Relaxed point defects in SmInAg2 (Fm-3m)

Each is one defect in a periodic cell, named by the atoms that it adds and removes. Nearby atoms may have rearranged, and its site needn't be the most stable one. Unless it was free, the lattice is the bulk crystal's, which may come from another functional.

One In vacancy (Ag24In11Sm12), relaxed in r2SCAN:
47
Lattice="0 7.0229 -7.0229 0 -7.0229 -7.0229 -10.5344 0 10.5344" pbc="T T T"
Ag -1.731 -1.651 -8.786
Ag -1.78 1.651 -8.771
In -0.013 3.511 -7.051
Sm -3.387 -3.511 -7.018
In -3.555 -0.025 -7.024
Sm -3.436 3.511 -7.023
Ag -5.33 -1.853 -5.35
Ag -1.756 -5.388 -5.267
Ag -1.756 -1.634 -5.267
Ag -1.756 1.656 -5.267
Ag -5.245 1.811 -5.312
Ag -1.756 5.367 -5.267
Sm -7.025 -3.511 -3.461
In -3.518 -3.511 -3.539
Sm -0.125 -3.511 -3.516
Sm -10.434 -0.001 -3.514
In -7.023 0 -3.511
Sm -3.612 0.001 -3.509
In -3.498 3.511 -3.483
Sm -0.075 3.511 -3.511
Ag -1.731 1.651 -1.763
Ag -5.243 -5.21 -1.713
Ag -8.801 -1.811 -1.711
Ag -5.243 -1.813 -1.713
Ag -1.78 -1.651 -1.748
Ag -8.716 1.853 -1.673
Ag -5.336 1.861 -1.661
Ag -5.336 5.162 -1.661
Sm -7.023 -6.973 0
In -7.023 -3.511 0
In -10.491 0.025 0.001
Sm -7.023 -0.05 0
In -3.555 0.025 -0.001
Ag -8.803 -5.21 1.713
Ag -8.803 -1.813 1.713
Ag -5.245 -1.811 1.711
Ag -8.71 1.861 1.661
Ag -5.33 1.853 1.673
Ag -8.71 5.162 1.661
In -10.528 -3.511 3.539
Sm -7.021 -3.511 3.461
Sm -10.434 0.001 3.509
In -7.023 0 3.511
Sm -3.612 -0.001 3.514
Ag -8.801 1.811 5.312
Ag -8.716 -1.853 5.35
In -10.491 -0.025 7.024
